Relaxed crystal structures

KMnCrF6 (P4/nmm), relaxed in PBE:
{"group": "P4/nmm", "origin": 2, "cell": {"a": 5.699, "c": 8.262}, "sites": [["K", "2a", 0.75, 0.25, 0], ["Mn", "2c", 0.25, 0.25, 0.2774], ["Cr", "2c", 0.25, 0.25, 0.7512], ["F", "2c", 0.25, 0.25, 0.5205], ["F", "2c", 0.25, 0.25, 0.9905], ["F", "8j", 0.0079, 0.0079, 0.7619]]}

KCrO2 (R-3m), relaxed in PBE:
{"group": "R-3m", "cell": {"a": 3.074, "c": 17.946}, "sites": [["K", "3a", 0, 0, 0], ["Cr", "3b", 0, 0, 0.5], ["O", "6c", 0, 0, 0.2235]]}

KMn2F6 (Fd-3m), relaxed in PBE:
{"group": "Fd-3m", "origin": 2, "cell": {"a": 10.606}, "sites": [["K", "8a", 0.125, 0.125, 0.125], ["Mn", "16d", 0.5, 0.5, 0.5], ["F", "48f", 0.43, 0.125, 0.125]]}

KCrS2 (R-3m), relaxed in PBE:
{"group": "R-3m", "cell": {"a": 3.669, "c": 21.23}, "sites": [["K", "3a", 0, 0, 0], ["Cr", "3b", 0, 0, 0.5], ["S", "6c", 0, 0, 0.2252]]}
